Relaxed structures from a DFT study of these cases:
- bis(ethylcyclopentadienyl)ruthenium adsorbed on a full inhibitor layer of trimethoxy(propyl)silane (bound by Si(nPr)(OMe)3 + H* → SiC5H13O2* + CH4O; 2.0 per nm²) on amorphous TiO2 with 4.1 OH per nm²
- the reaction O-H* + Ru(EtCp)2 → O-Ru(EtCp)* + EtCpH (Ru(EtCp)2 = bis(ethylcyclopentadienyl)ruthenium) at a full inhibitor layer of trimethoxy(propyl)silane (bound by Si(nPr)(OMe)3 + H* → SiC5H13O2* + CH4O; 2.0 per nm²) on amorphous TiO2 with 4.1 OH per nm²
- the reaction O-[C5H13O2Si]* + Ru(EtCp)2 → O-Ru(EtCp)* + [C5H13O2Si]EtCp (Ru(EtCp)2 = bis(ethylcyclopentadienyl)ruthenium) at a full inhibitor layer of trimethoxy(propyl)silane (bound by Si(nPr)(OMe)3 + H* → SiC5H13O2* + CH4O; 2.0 per nm²) on amorphous TiO2 with 4.1 OH per nm²
- bis(ethylcyclopentadienyl)ruthenium adsorbed on a full inhibitor layer of trimethoxy(propyl)silane (bound by Si(nPr)(OMe)3 + H* → SiC5H13O2* + CH4O; 2.0 per nm²), less one molecule per cell, on amorphous TiO2 with 4.1 OH per nm²
- the reaction O-H* + Ru(EtCp)2 → O-Ru(EtCp)* + EtCpH (Ru(EtCp)2 = bis(ethylcyclopentadienyl)ruthenium) at a full inhibitor layer of trimethoxy(propyl)silane (bound by Si(nPr)(OMe)3 + H* → SiC5H13O2* + CH4O; 2.0 per nm²), less one molecule per cell, on amorphous TiO2 with 4.1 OH per nm²

They can include metastable forms and reference structures, such as a clean host or a free molecule. Learned potentials proposed many of the starting structures, and made any amorphous part.

A slab (C29H60O81RuSi3Ti36), relaxed in r2SCAN+rVV10 with the first 47 atoms held:
210
Lattice="13 0 0 -6.5 11.2583 0 0 0 32.5" pbc="T T F"
O 7.145 3.862 6
O -3.152 5.491 6.403
O 4.19 3.112 6.476
O 3.922 0.177 6.751
Ti 8.773 4.061 6.781
O -2.293 8.465 6.923
O 9.6 2.466 7.042
Ti 5.65 3.967 7.07
Ti -2.344 6.75 7.476
Ti 3.905 1.723 7.724
O 5.365 5.664 7.66
Ti -2.189 10.043 7.885
O -0.652 6.258 7.987
Ti 9.406 1.253 8.396
O 8.118 4.448 8.43
O 4.618 8.38 8.356
O 4.009 11.092 8.418
O 5.609 2.754 8.466
O 7.615 0.843 8.588
O 2.293 1.978 8.579
O -0.467 9.516 8.633
O -3.709 9.711 8.83
Ti 5.281 6.845 9.042
O 4.681 0.531 9.054
O -3.212 6.684 9.059
O 7.301 7.459 9.077
O 1.489 4.777 9.332
O 6.505 10.214 9.358
Ti 4.756 9.804 9.48
Ti 6.247 1.338 9.596
Ti 8.244 5.801 9.605
Ti 0.101 5.889 9.558
Ti -5.105 9.102 9.731
O 9.809 2.031 9.945
O 3.756 6.204 9.909
Ti 1.299 1.832 10.098
Ti 0.307 9.35 10.187
O 2.165 9.78 10.227
O -0.526 1.768 10.281
O 6.402 5.481 10.282
O 0.693 7.411 10.531
Ti 2.87 4.807 10.566
O -1.097 5.112 10.661
O 4.293 3.589 10.766
O 5.373 8.192 10.752
O -0.17 11.157 10.923
O 1.778 0.325 10.963
O 6.778 2.57 11.055
Ti 10.988 1.416 11.201
O 8.894 5.043 11.157
O 1.819 3.081 11.333
O -1.389 8.984 11.276
O 4.389 10.706 11.299
Ti 5.81 4.257 11.445
O -4.372 8.726 11.408
Ti -2.459 4.95 11.832
Ti 2.649 10.129 11.97
O 8.753 0.709 12.14
O 10.684 3.059 12.129
O 1.974 5.516 12.102
Ti 1.505 7.292 12.294
Ti -2.842 8.568 12.328
O 4.715 5.583 12.42
Ti 5.076 7.501 12.361
O 3.115 8.119 12.362
O 0.914 9.348 12.416
O -2.442 6.76 12.537
Ti -0.771 10.43 12.607
Ti 2.109 0.064 12.729
Ti 7.437 1.837 12.67
O -2.716 10.596 12.747
O 6.828 7.023 12.942
O 11.866 1.187 13.084
Ti 1.851 3.386 13.196
O 6.371 3.841 13.296
O -5.715 10.291 13.399
O 6.242 0.738 13.468
O 2.045 1.627 13.589
O 5.368 8.893 13.578
O -2.243 4.744 13.783
O 0.425 6.83 13.808
Ti -1.475 2.99 13.861
O 0.229 3.721 13.888
H 0.157 5.898 13.882
Ti 5.316 10.778 13.918
Ti 7.309 8.384 13.987
O -1.16 9.161 13.984
O 8.405 2.533 14.111
O -3.784 8.176 14.057
O 3.454 10.523 14.088
O 3.249 3.952 14.221
Ti 4.779 4.884 14.231
Ti -2.953 6.424 14.428
O 4.359 6.548 14.836
H 7.098 0.298 15.009
Ti 7.511 4.083 15.029
O 8.521 5.565 15.002
Ti -0.341 8.206 15.229
O 1.475 8.72 15.184
O 10.787 2.428 15.382
O -1.641 6.854 15.542
O 7.838 0.26 15.641
O 5.889 11.164 15.582
O 5.898 4.526 15.681
O 6.806 7.997 15.678
Ti 9.086 1.788 15.784
H 1.047 2.524 15.793
Ti 2.653 9.917 15.755
O -4.602 10.708 15.943
H -2.562 10.967 16.125
Ti 5.131 7.515 16.193
O 4.091 8.963 16.365
O 8.171 3.11 16.515
H -3.167 9.336 16.458
Si 0.642 0.263 16.597
C -3.372 10.399 16.589
O 9.881 0.337 16.817
C 0.815 2.093 16.767
O -0.598 9.12 16.812
H 10.849 0.337 16.863
H -0.182 2.471 17.028
H 1.965 4.617 17.033
H 8.435 7.276 17.306
H 2.846 2.311 17.47
H -3.3 6.11 17.587
H -3.405 10.624 17.66
C 1.837 2.59 17.794
H 4.63 3.885 17.821
O 5.276 6.731 17.818
O 1.799 9.536 17.764
H 7.75 4.829 17.858
H 5.515 0.527 18.033
C 1.752 4.102 17.976
H 7.333 9.013 17.99
C 8.884 6.649 18.082
Si 0.153 9.627 18.145
O -6.196 11.028 18.111
H 10.485 3.774 18.297
H 0.743 4.387 18.288
H 7.174 0.662 18.548
H 6.065 3.117 18.515
H 5.676 9.349 18.539
C 7.867 5.626 18.599
H 1.058 7.024 18.558
C 6.713 9.691 18.581
C 6.254 0.088 18.713
H 2.456 4.468 18.727
H -0.69 6.711 18.698
H 3.369 8.637 18.75
H 1.676 2.092 18.757
C 5.119 3.615 18.76
H -2.813 8.239 18.773
H 3.329 10.423 18.844
C 2.732 9.514 18.867
C 10.368 2.966 19.006
Si 6.137 6.081 19.059
C 0.169 7.19 19.177
C -3.515 7.51 19.184
H 4.485 2.915 19.307
H 8.148 2.854 19.265
H -0.528 2.306 19.402
O -0.082 8.58 19.376
C 9.126 2.48 19.522
H 8.288 5.122 19.48
C 11.416 2.19 19.589
O 5.331 4.753 19.58
H 7.048 9.663 19.618
H -4.283 8.046 19.746
H 3.669 0.467 19.753
H 2.189 9.45 19.812
H -2.966 6.888 19.894
H -2.334 10.063 20.101
C 5.786 0.248 20.169
H 0.34 6.729 20.15
O 6.168 7.106 20.332
C 9.413 1.41 20.422
C -2.17 11.109 20.371
C 10.833 1.222 20.47
H 5.922 1.29 20.473
H 5.021 10.484 20.644
H 0.581 0.63 20.665
H 4.314 7.981 20.685
H -0.083 10.907 20.833
H 8.685 0.834 20.976
C 11.545 0.151 21.235
Ru 10.329 3.223 21.181
C 5.066 7.364 21.186
H -1.521 5.928 21.331
H -2.477 11.236 21.411
H 7.047 3.214 21.542
H 4.596 6.433 21.515
C -0.008 0.484 21.573
H 8.819 5.699 21.671
C -2.021 5.179 21.926
C 9.569 5.057 22.108
H 5.433 7.907 22.059
H -6.045 10.936 22.144
H 4.482 11.198 22.15
H 0.046 1.401 22.163
H 6.716 4.782 22.259
C 6.845 3.722 22.487
C -1.387 4.149 22.683
H -0.324 3.979 22.756
H 5.897 3.353 22.882
C 9.316 3.946 22.975
C 10.59 3.391 23.329
C 7.981 3.492 23.475
H 8.047 2.43 23.731
H 10.741 2.541 23.979
H 7.761 4.018 24.413

A slab (C29H60O81RuSi3Ti36), relaxed in r2SCAN+rVV10 with the first 47 atoms held:
210
Lattice="13 0 0 -6.5 11.2583 0 0 0 32.5" pbc="T T F"
O 7.145 3.862 6
O -3.152 5.491 6.403
O 4.19 3.112 6.476
O 3.922 0.177 6.751
Ti 8.773 4.061 6.781
O -2.293 8.465 6.923
O 9.6 2.466 7.042
Ti 5.65 3.967 7.07
Ti -2.344 6.75 7.476
Ti 3.905 1.723 7.724
O 5.365 5.664 7.66
Ti -2.189 10.043 7.885
O -0.652 6.258 7.987
Ti 9.406 1.253 8.396
O 8.118 4.448 8.43
O 4.618 8.38 8.356
O 4.009 11.092 8.418
O 5.609 2.754 8.466
O 7.615 0.843 8.588
O 2.293 1.978 8.579
O -0.467 9.516 8.633
O -3.709 9.711 8.83
Ti 5.281 6.845 9.042
O 4.681 0.531 9.054
O -3.212 6.684 9.059
O 7.301 7.459 9.077
O 1.489 4.777 9.332
O 6.505 10.214 9.358
Ti 4.756 9.804 9.48
Ti 6.247 1.338 9.596
Ti 8.244 5.801 9.605
Ti 0.101 5.889 9.558
Ti -5.105 9.102 9.731
O 9.809 2.031 9.945
O 3.756 6.204 9.909
Ti 1.299 1.832 10.098
Ti 0.307 9.35 10.187
O 2.165 9.78 10.227
O -0.526 1.768 10.281
O 6.402 5.481 10.282
O 0.693 7.411 10.531
Ti 2.87 4.807 10.566
O -1.097 5.112 10.661
O 4.293 3.589 10.766
O 5.373 8.192 10.752
O -0.17 11.157 10.923
O 1.778 0.325 10.963
O 6.781 2.572 11.055
Ti 10.988 1.416 11.201
O 8.892 5.042 11.157
O 1.818 3.075 11.343
O -1.389 8.988 11.284
O 4.39 10.706 11.302
Ti 5.811 4.256 11.443
O -4.367 8.736 11.404
Ti -2.459 4.949 11.829
Ti 2.646 10.134 11.97
O 8.754 0.718 12.143
O 10.69 3.059 12.127
O 1.98 5.522 12.099
Ti 1.511 7.291 12.293
Ti -2.849 8.567 12.333
O 4.723 5.595 12.406
Ti 5.08 7.51 12.37
O 3.118 8.128 12.357
O 0.915 9.353 12.42
O -2.444 6.762 12.529
Ti -0.772 10.425 12.609
Ti 2.097 0.034 12.722
Ti 7.437 1.847 12.671
O -2.722 10.587 12.76
O 6.828 7.037 12.972
O 11.873 1.185 13.082
Ti 1.865 3.342 13.209
O 6.362 3.847 13.3
O -5.732 10.271 13.401
O 6.238 0.745 13.46
O 2.043 1.585 13.605
O 5.357 8.884 13.62
O -2.215 4.75 13.773
O 0.431 6.834 13.809
Ti -1.459 2.991 13.856
O 0.253 3.699 13.917
H 0.172 5.899 13.885
Ti 5.312 10.774 13.913
O -1.157 9.164 13.992
O 8.406 2.567 14.104
O -3.796 8.165 14.059
Ti 7.291 8.37 14.062
O 3.45 10.526 14.077
O 3.278 3.912 14.203
Ti 4.776 4.893 14.213
Ti -2.941 6.421 14.422
O 4.274 6.556 14.782
H 7.093 0.332 14.977
O 8.544 5.565 15.015
Ti 7.508 4.106 15.053
Ti -0.343 8.203 15.239
O 1.462 8.732 15.199
O 10.799 2.446 15.374
O -1.641 6.845 15.546
O 7.838 0.289 15.604
O 5.872 11.153 15.593
O 5.898 4.608 15.671
O 6.739 7.9 15.723
Ti 2.637 9.943 15.749
Ti 9.088 1.812 15.758
H 0.993 2.349 15.796
O -4.696 10.403 15.94
H -2.637 10.452 15.946
Ti 5.024 7.477 16.176
O 4.049 8.97 16.372
O 8.171 3.115 16.522
Si 0.655 0.097 16.611
H -3.365 8.992 16.635
C -3.455 10.077 16.562
H 10.882 0.334 16.71
H 0.037 4.511 16.688
O 9.913 0.36 16.767
C 1.072 1.89 16.783
O -0.622 9.096 16.823
H 2.128 1.991 17.067
H 3.781 4.345 17.488
H 7.888 6.544 17.524
H 5.183 0.507 17.596
H -0.874 2.383 17.604
H 4.71 2.844 17.6
H -3.379 10.504 17.567
C 0.316 4.155 17.684
C 0.175 2.64 17.779
O 4.968 6.629 17.77
O 1.729 9.71 17.767
H 6.806 1.002 17.946
H 1.346 4.472 17.874
H -2.685 6.253 17.917
H 7.303 8.855 17.937
H 8.204 4.943 18.15
Si 0.069 9.844 18.077
O -6.24 10.866 18.114
C 4.254 3.646 18.184
C 6.009 0.342 18.299
H -0.337 4.654 18.406
C 8.216 6.003 18.418
C 6.826 9.546 18.637
H -0.543 7.135 18.68
H 0.401 2.301 18.793
H 3.487 3.221 18.841
C -3.36 6.42 18.761
H 3.051 8.516 18.837
H 3.468 10.247 18.752
H 8.694 1.038 18.899
H 5.818 9.185 18.861
C 2.654 9.533 18.865
O 5.258 4.275 18.963
H -3.309 7.483 19.021
Si 5.467 5.886 19.142
H 3.423 0.636 19.429
O -0.227 9.042 19.466
H 11.304 0.915 19.556
C 9.198 1.691 19.591
H -2.982 5.848 19.614
C 7.228 6.242 19.563
C -0.123 7.625 19.563
H 7.4 9.571 19.565
C 5.571 0.752 19.717
H 2.656 5.902 19.691
H 0.922 7.325 19.678
H 5.566 1.844 19.778
H 2.144 9.721 19.807
C 10.58 1.617 19.946
H 7.291 7.277 19.918
H -2.351 10.394 20.027
C 4.191 0.226 20.093
H 7.583 3.098 20.236
C 8.614 2.782 20.301
H 6.312 0.415 20.446
H 7.497 5.623 20.429
O 4.551 6.45 20.383
H -0.683 7.303 20.441
C 3.246 5.948 20.616
H -0.269 3.657 20.755
C 10.862 2.663 20.885
H 3.285 4.944 21.049
H 3.926 0.509 21.114
C 9.638 3.378 21.1
H 2.739 6.614 21.317
H 3.659 9.061 21.316
H 5.637 10.624 21.32
H -0.199 2.071 21.496
C -0.793 2.99 21.454
Ru 9.364 1.312 21.731
H 6.079 8.952 21.72
H 9.506 4.219 21.764
H 1.204 10.136 21.763
C 5.524 9.828 22.059
C 4.053 9.478 22.246
C 1.796 10.781 22.398
C 3.19 10.618 22.689
C -0.839 3.645 22.828
H -1.353 4.607 22.792
H 3.97 8.672 22.986
H 5.976 10.171 22.991
C 7.809 0.661 23.11
H 6.798 1.039 23.089
H 0.167 3.823 23.211
H -1.374 3.011 23.537
C 10.054 0.412 23.591
C 8.899 1.212 23.85
H 11.036 0.569 24.011
H 8.857 2.08 24.49

A slab (C29H60O81RuSi3Ti36), relaxed in r2SCAN+rVV10 with the first 47 atoms held:
210
Lattice="13 0 0 -6.5 11.2583 0 0 0 32.5" pbc="T T F"
O 7.145 3.862 6
O -3.152 5.491 6.403
O 4.19 3.112 6.476
O 3.922 0.177 6.751
Ti 8.773 4.061 6.781
O -2.293 8.465 6.923
O 9.6 2.466 7.042
Ti 5.65 3.967 7.07
Ti -2.344 6.75 7.476
Ti 3.905 1.723 7.724
O 5.365 5.664 7.66
Ti -2.189 10.043 7.885
O -0.652 6.258 7.987
Ti 9.406 1.253 8.396
O 8.118 4.448 8.43
O 4.618 8.38 8.356
O 4.009 11.092 8.418
O 5.609 2.754 8.466
O 7.615 0.843 8.588
O 2.293 1.978 8.579
O -0.467 9.516 8.633
O -3.709 9.711 8.83
Ti 5.281 6.845 9.042
O 4.681 0.531 9.054
O -3.212 6.684 9.059
O 7.301 7.459 9.077
O 1.489 4.777 9.332
O 6.505 10.214 9.358
Ti 4.756 9.804 9.48
Ti 6.247 1.338 9.596
Ti 8.244 5.801 9.605
Ti 0.101 5.889 9.558
Ti -5.105 9.102 9.731
O 9.809 2.031 9.945
O 3.756 6.204 9.909
Ti 1.299 1.832 10.098
Ti 0.307 9.35 10.187
O 2.165 9.78 10.227
O -0.526 1.768 10.281
O 6.402 5.481 10.282
O 0.693 7.411 10.531
Ti 2.87 4.807 10.566
O -1.097 5.112 10.661
O 4.293 3.589 10.766
O 5.373 8.192 10.752
O -0.17 11.157 10.923
O 1.778 0.325 10.963
O 6.777 2.568 11.066
Ti 10.99 1.416 11.201
O 8.897 5.041 11.156
O 1.82 3.079 11.335
O -1.393 8.986 11.262
O 4.377 10.715 11.283
Ti 5.809 4.261 11.448
O -4.38 8.743 11.421
Ti -2.458 4.952 11.834
Ti 2.652 10.133 11.964
O 10.683 3.053 12.136
O 1.975 5.522 12.1
O 8.756 0.711 12.167
Ti 1.511 7.298 12.294
Ti -2.833 8.572 12.328
O 4.706 5.595 12.4
Ti 5.079 7.516 12.367
O 3.12 8.137 12.375
O 0.915 9.351 12.415
O -2.441 6.761 12.532
Ti -0.765 10.438 12.601
Ti 2.131 0.087 12.731
Ti 7.444 1.853 12.689
O -2.702 10.617 12.737
O 6.814 7.011 12.955
O 11.895 1.182 13.088
Ti 1.865 3.396 13.195
O 6.364 3.866 13.302
O 6.247 0.74 13.47
O 5.424 8.96 13.521
O 2.084 1.644 13.613
O -5.589 10.317 13.564
O -2.239 4.743 13.783
O 0.451 6.845 13.819
Ti -1.468 2.989 13.856
O 0.237 3.732 13.869
H 0.194 5.91 13.904
O -1.184 9.132 13.939
Ti 7.321 8.377 13.989
Ti 5.334 10.809 13.986
O 8.375 2.554 14.146
O -3.776 8.169 14.061
O 3.476 10.548 14.149
O 3.263 3.984 14.211
Ti 4.793 4.916 14.217
Ti -2.937 6.425 14.435
O 4.376 6.607 14.783
H 7.125 0.333 14.955
O 8.533 5.588 15.026
Ti 7.516 4.107 15.065
Ti -0.357 8.231 15.223
O 1.45 8.775 15.212
O 10.771 2.419 15.362
O -1.623 6.847 15.549
O 7.832 0.299 15.626
O 5.913 11.184 15.625
H 0.68 2.446 15.731
O 5.894 4.571 15.685
O 6.789 8.042 15.678
H 2.879 0.493 15.83
Ti 9.084 1.812 15.832
H -3.645 9.965 15.798
Ti 2.634 9.966 15.796
H 1.891 4.639 16.238
Ti 5.11 7.552 16.177
O 4.056 8.985 16.413
C -3.7 10.846 16.442
O 8.195 3.159 16.553
C 0.514 2.253 16.794
O -0.696 9.18 16.76
O 9.785 0.375 16.927
Si 0.252 0.434 16.951
H -0.45 2.721 17.026
H -2.857 10.813 17.132
O -4.904 10.822 17.201
H 2.594 2.54 17.336
C 1.603 4.459 17.276
H 10.657 0.334 17.372
H 0.597 4.867 17.413
H 5.946 0.745 17.525
C 1.615 2.961 17.586
H 8.18 5.691 17.565
H 4.533 3.958 17.74
H -3.435 7.596 17.665
O 5.241 6.725 17.781
H 7.993 8.336 17.773
O 1.671 9.581 17.804
H 2.291 5.023 17.911
Si 0.013 9.743 18.098
O 12.266 0.11 18.226
H -0.725 7.003 18.349
C -4.323 7.675 18.307
C 6.065 0.237 18.489
H -2.237 5.196 18.505
C 8.061 6.276 18.483
H 5.582 9.331 18.635
H 1.471 2.795 18.658
H 3.32 8.715 18.675
C 4.72 3.904 18.815
H 8.078 0.898 18.922
Si 6.277 6.133 18.918
C 2.568 9.461 18.924
H 5.078 0.245 18.969
H 4.799 2.856 19.11
H 8.946 3.309 19.11
C -2.058 4.319 19.109
O 5.934 4.552 19.147
C 5.932 10.252 19.105
H 3.053 10.421 19.107
H 0.854 7.069 19.17
C -0.201 7.363 19.24
H 6.853 2.072 19.313
H 3.871 4.346 19.347
H 8.613 5.722 19.253
C 7.078 1.003 19.356
C 9.978 3.314 19.428
O -0.329 8.777 19.37
H 6.979 10.133 19.381
H -3.53 9.324 19.475
C -3.913 8.312 19.627
C -0.822 3.952 19.726
H 0.099 4.514 19.679
H 2.014 9.153 19.81
H 5.34 10.443 20.002
H -0.643 6.89 20.116
H -3.125 7.725 20.104
C 10.628 2.328 20.232
O 5.999 6.974 20.305
H 3.917 7.108 20.305
H -4.756 8.362 20.322
H 0.508 1.237 20.372
C -1.004 2.712 20.42
H 10.171 1.436 20.637
C 7.082 0.547 20.809
H 0.784 10.736 20.902
C 4.754 6.886 20.978
C 0.05 1.907 21.112
H 1.669 3.359 21.056
H 7.273 3.569 21.203
H 6.108 0.728 21.272
Ru -2.31 4.238 21.283
H 7.829 1.09 21.39
H 4.606 5.885 21.398
C 1.142 2.733 21.78
H 8.48 6.114 21.758
H 4.749 7.611 21.792
H -0.43 1.259 21.852
H -2.02 7.1 21.916
C 6.941 3.773 22.222
H 6.59 4.806 22.245
H 1.883 2.086 22.254
C 9.315 5.641 22.255
C -2.357 6.16 22.326
H 6.089 3.126 22.441
H 0.716 3.39 22.54
C 9.276 4.393 22.955
C -1.562 5.235 23.067
H 8.36 2.501 23.243
C 8.066 3.555 23.223
H -0.513 5.347 23.299
C 10.598 4.146 23.451
H 10.899 3.28 24.024
H 7.705 3.786 24.233

A slab (C15H42O81Si3Ti36), relaxed in r2SCAN+rVV10 with the first 47 atoms held:
177
Lattice="13 0 0 -6.5 11.2583 0 0 0 30" pbc="T T F"
O 7.145 3.862 6
O -3.152 5.491 6.403
O 4.19 3.112 6.476
O 3.922 0.177 6.751
Ti 8.773 4.061 6.781
O -2.293 8.465 6.923
O 9.6 2.466 7.042
Ti 5.65 3.967 7.07
Ti -2.344 6.75 7.475
Ti 3.905 1.723 7.724
O 5.365 5.664 7.66
Ti -2.189 10.043 7.885
O -0.652 6.258 7.987
Ti 9.406 1.253 8.396
O 8.118 4.448 8.43
O 4.618 8.38 8.356
O 4.009 11.092 8.418
O 5.609 2.754 8.466
O 7.615 0.843 8.588
O 2.293 1.978 8.579
O -0.467 9.516 8.633
O -3.709 9.711 8.83
Ti 5.281 6.845 9.042
O 4.681 0.531 9.054
O -3.212 6.684 9.059
O 7.301 7.459 9.077
O 1.489 4.777 9.332
O 6.505 10.214 9.357
Ti 4.756 9.804 9.48
Ti 6.247 1.338 9.596
Ti 8.244 5.801 9.605
Ti 0.101 5.889 9.558
Ti -5.105 9.102 9.731
O 9.809 2.031 9.945
O 3.756 6.204 9.909
Ti 1.299 1.832 10.098
Ti 0.307 9.35 10.187
O 2.165 9.78 10.227
O -0.526 1.768 10.281
O 6.402 5.481 10.282
O 0.693 7.411 10.531
Ti 2.87 4.807 10.566
O -1.097 5.112 10.661
O 4.293 3.589 10.766
O 5.373 8.192 10.752
O -0.17 11.157 10.923
O 1.778 0.325 10.963
O 6.778 2.57 11.056
Ti 10.988 1.416 11.202
O 8.893 5.047 11.159
O 1.821 3.079 11.333
O -1.39 8.989 11.285
O 4.388 10.705 11.305
Ti 5.811 4.257 11.443
O -4.365 8.719 11.398
Ti -2.46 4.953 11.832
Ti 2.642 10.135 11.97
O 8.751 0.716 12.143
O 10.687 3.06 12.125
O 1.979 5.522 12.097
Ti 1.509 7.293 12.292
Ti -2.851 8.567 12.332
O 4.727 5.591 12.415
Ti 5.074 7.506 12.366
O 3.117 8.126 12.359
O 0.914 9.352 12.418
O -2.436 6.762 12.539
Ti -0.777 10.429 12.608
Ti 2.089 0.042 12.731
Ti 7.434 1.844 12.674
O -2.727 10.59 12.758
O 6.828 7.032 12.962
O 11.867 1.187 13.084
Ti 1.849 3.358 13.19
O 6.38 3.849 13.297
O -5.749 10.261 13.36
O 6.237 0.744 13.465
O 1.998 1.601 13.599
O 5.347 8.874 13.62
O -2.257 4.74 13.782
O 0.434 6.835 13.812
Ti -1.469 2.994 13.855
O 0.231 3.742 13.876
H 0.174 5.899 13.884
Ti 5.309 10.771 13.911
Ti 7.288 8.37 14.038
O -1.149 9.174 13.998
O 8.405 2.547 14.115
O -3.798 8.171 14.057
O 3.449 10.531 14.094
O 3.29 3.901 14.157
Ti 4.788 4.877 14.222
Ti -2.952 6.424 14.427
O 4.309 6.534 14.817
H 7.093 0.309 15.024
O 8.525 5.578 15.029
Ti 7.519 4.095 15.052
Ti -0.334 8.204 15.234
O 1.478 8.727 15.198
O 10.804 2.43 15.376
O -1.641 6.857 15.536
O 7.838 0.274 15.649
O 5.897 11.138 15.581
H 0.66 2.513 15.748
O 5.901 4.544 15.684
O 6.766 7.932 15.718
Ti 9.095 1.798 15.767
Ti 2.649 9.929 15.767
O -4.588 10.625 15.814
H -2.528 10.688 15.835
Ti 5.064 7.479 16.192
H 2.008 4.547 16.333
H 3.059 2.251 16.365
O 4.075 8.961 16.372
C -3.348 10.3 16.442
Si 0.706 0.213 16.535
O 8.208 3.123 16.528
H -3.251 9.216 16.501
H 10.886 0.334 16.749
C 0.932 2.038 16.691
O 9.917 0.359 16.801
O -0.588 9.096 16.829
C 2.315 2.548 17.112
C 2.323 4.066 17.263
H 0.178 2.376 17.414
H -3.282 10.718 17.448
H 3.315 4.441 17.521
H 8.093 6.627 17.474
H 9.777 4.775 17.714
O 5.042 6.633 17.795
O 1.796 9.602 17.789
H 5.493 0.541 17.904
H 1.623 4.374 18.045
H -2.499 6.366 17.956
H 7.402 8.953 17.959
H 2.62 2.086 18.058
Si 0.142 9.663 18.15
O -6.055 10.988 18.064
H 7.28 4.411 18.337
C -3.215 5.651 18.367
C 8.395 6.266 18.462
H 7.072 0.726 18.608
H 5.779 9.354 18.564
C 6.825 9.662 18.559
C 6.159 0.121 18.667
H -0.479 6.731 18.706
H 1.247 7.147 18.8
H 3.408 8.788 18.797
C 2.718 9.623 18.906
H 3.268 10.562 18.893
C 7.34 5.287 18.99
H 8.436 7.151 19.109
Si 5.655 6.015 19.174
C 0.273 7.271 19.287
H -2.859 5.332 19.351
O -0.075 8.646 19.411
H 3.43 0.24 19.494
H 7.192 9.644 19.586
H 2.848 5.802 19.715
O 4.695 4.835 19.78
H 2.164 9.522 19.839
H -2.405 9.9 19.862
H 7.645 4.901 19.972
C 5.525 0.268 20.06
C -2.384 10.955 20.149
O 5.643 7.301 20.205
H 5.499 1.33 20.321
C 3.421 5.11 20.339
H 0.325 6.841 20.288
H 2.869 4.172 20.411
H -0.339 11.037 20.804
H -2.774 11.032 21.165
H 3.519 5.543 21.339
H 7.296 7.142 21.456
C 6.203 7.193 21.502
H 5.839 6.305 22.03
H 5.919 8.078 22.073
